Relaxed structures: Ag(001) on YOF(0001) (rhombohedral oxyfluoride structure)

The metal film is strained to fit the substrate, and the learned potential PET-MAD placed it. DFT then relaxed the substrate's upper half and the film's two nearest planes, with the rest of the film rigid.

The substrate's slab alone (32 F, 32 O and 32 Y atoms), relaxed in r2SCAN+rVV10:
96
Lattice="5.679 3.2788 0 -7.572 13.1151 0 0 0 30.9991" pbc="T T F"
F 1.892 3.277 5.5
F 5.678 3.278 5.5
F -0.001 6.556 5.5
F 3.785 6.556 5.5
F -1.894 9.835 5.5
F 1.892 9.835 5.5
F -3.787 13.114 5.5
F -0.001 13.114 5.5
Y 1.892 1.092 6.562
Y -0.001 4.37 6.562
Y 3.785 4.37 6.562
Y -1.894 7.649 6.562
Y 1.893 7.649 6.562
Y -3.787 10.928 6.562
Y -0.001 10.928 6.562
Y -1.894 14.207 6.562
O -0.001 2.185 7.127
O 3.785 2.185 7.127
O -1.894 5.463 7.127
O 1.892 5.463 7.127
O -3.787 8.742 7.127
O -0.001 8.742 7.127
O -5.68 12.021 7.127
O -1.894 12.021 7.127
O 1.893 1.092 8.813
O 0 4.371 8.813
O 3.786 4.371 8.813
O -1.893 7.65 8.813
O 1.893 7.65 8.813
O -3.786 10.928 8.813
O 0 10.928 8.813
O -1.893 14.207 8.813
Y 0 2.185 9.375
Y 3.786 2.185 9.375
Y -1.893 5.464 9.375
Y 1.893 5.464 9.375
Y -3.786 8.743 9.375
Y 0 8.743 9.375
Y -5.679 12.021 9.375
Y -1.893 12.021 9.375
F 0 0 10.426
F -1.893 3.279 10.426
F 1.893 3.279 10.426
F -3.786 6.558 10.426
F 0 6.558 10.426
F -5.679 9.836 10.426
F -1.893 9.836 10.426
F -3.786 13.115 10.426
F 0 2.186 11.783
F 3.786 2.186 11.783
F -1.893 5.465 11.783
F 1.893 5.465 11.783
F -3.786 8.743 11.783
F 0 8.743 11.783
F -5.679 12.022 11.783
F -1.893 12.022 11.783
Y 1.893 3.278 12.832
Y 5.679 3.278 12.832
Y 0 6.557 12.832
Y 3.786 6.557 12.832
Y -1.893 9.836 12.832
Y 1.893 9.836 12.832
Y -3.786 13.114 12.832
Y 0 13.114 12.832
O 1.892 1.092 13.394
O -0.001 4.371 13.394
O 3.785 4.371 13.394
O -1.894 7.65 13.394
O 1.892 7.65 13.394
O -3.787 10.929 13.394
O -0.001 10.929 13.394
O -1.894 14.207 13.394
O 1.892 3.278 15.077
O 5.678 3.278 15.077
O -0.001 6.556 15.077
O 3.785 6.556 15.077
O -1.894 9.835 15.077
O 1.892 9.835 15.077
O -3.787 13.114 15.077
O -0.001 13.114 15.077
Y 1.892 1.092 15.643
Y -0.001 4.371 15.643
Y 3.785 4.371 15.643
Y -1.894 7.649 15.643
Y 1.892 7.649 15.643
Y -3.787 10.928 15.643
Y -0.001 10.928 15.643
Y -1.894 14.207 15.643
F -0.001 2.185 16.704
F 3.785 2.185 16.704
F -1.894 5.464 16.704
F 1.892 5.464 16.704
F -3.787 8.742 16.704
F -0.001 8.742 16.704
F -5.68 12.021 16.704
F -1.894 12.021 16.704

The strained film alone (48 Ag atoms), relaxed in r2SCAN+rVV10:
48
Lattice="5.679 3.2788 0 -7.572 13.1151 0 0 0 30.9991" pbc="T T F"
Ag 0.944 2.835 18.977
Ag 4.888 3.655 18.977
Ag -1.264 4.475 18.977
Ag 2.679 5.294 18.977
Ag -3.473 6.114 18.977
Ag 0.471 6.934 18.977
Ag -1.738 8.573 18.977
Ag -3.946 10.212 18.977
Ag -0.002 11.032 18.977
Ag -6.155 11.852 18.977
Ag -2.211 12.671 18.977
Ag -4.419 14.311 18.977
Ag 1.181 0.786 20.981
Ag -1.027 2.426 20.981
Ag 2.917 3.246 20.981
Ag 0.708 4.885 20.981
Ag -1.5 6.524 20.981
Ag 2.443 7.344 20.981
Ag -3.709 8.164 20.981
Ag 0.235 8.983 20.981
Ag -1.974 10.623 20.981
Ag -4.182 12.262 20.981
Ag -0.238 13.082 20.981
Ag -2.447 14.721 20.981
Ag 0.947 2.838 23.024
Ag 4.89 3.657 23.024
Ag -1.262 4.477 23.024
Ag 2.682 5.297 23.024
Ag -3.47 6.116 23.024
Ag 0.473 6.936 23.024
Ag -1.735 8.575 23.024
Ag -3.944 10.215 23.024
Ag 0 11.035 23.024
Ag -6.152 11.854 23.024
Ag -2.208 12.674 23.024
Ag -4.417 14.313 23.024
Ag 1.183 0.788 25.062
Ag -1.025 2.428 25.062
Ag 2.918 3.248 25.062
Ag 0.71 4.887 25.062
Ag -1.499 6.526 25.062
Ag 2.445 7.346 25.062
Ag -3.707 8.166 25.062
Ag 0.237 8.985 25.062
Ag -1.972 10.625 25.062
Ag -4.18 12.264 25.062
Ag -0.237 13.084 25.062
Ag -2.445 14.723 25.062
